Relaxed structures from a DFT study of gaseous SiF3(NEtMe); name: (ethylmethylamino)trifluorosilane

They can include metastable forms and fragments. An ion may have rearranged or come apart. Learned potentials proposed many of the starting structures.

The neutral form of SiF3(NEtMe) (3 C, 3 F, 8 H, 1 N and 1 Si atoms, singlet), relaxed in ωB97X-D3(BJ):
16
pbc="F F F"
Si 1.388 0.709 -1.151
F 2.384 1.588 -0.289
F 1.124 1.418 -2.541
F 2.197 -0.614 -1.495
C -0.147 -1.234 1.497
C -0.069 0.242 1.112
N -0.053 0.482 -0.331
C -1.306 0.232 -1.03
H -1.066 -1.705 1.116
H -0.145 -1.346 2.593
H 0.714 -1.788 1.092
H -0.924 0.794 1.543
H 0.838 0.692 1.547
H -1.597 -0.832 -1.008
H -2.118 0.822 -0.572
H -1.222 0.539 -2.082

The cation of SiF3(NEtMe) (3 C, 3 F, 8 H, 1 N and 1 Si atoms, charge +1, doublet), relaxed in ωB97X-D3(BJ):
16
pbc="F F F"
Si 0.115 -1.855 -0.339
F -0.512 -2.329 1.004
F -0.888 -1.891 -1.528
F 1.465 -2.562 -0.646
C -1.651 0.961 0.108
C -0.304 0.931 -0.644
N 0.532 -0.118 -0.098
C 1.651 0.24 0.739
H -2.209 0.02 -0.01
H -1.501 1.165 1.178
H -2.257 1.77 -0.325
H -0.483 0.698 -1.707
H 0.227 1.89 -0.558
H 2.116 -0.644 1.194
H 1.306 0.947 1.515
H 2.392 0.776 0.116
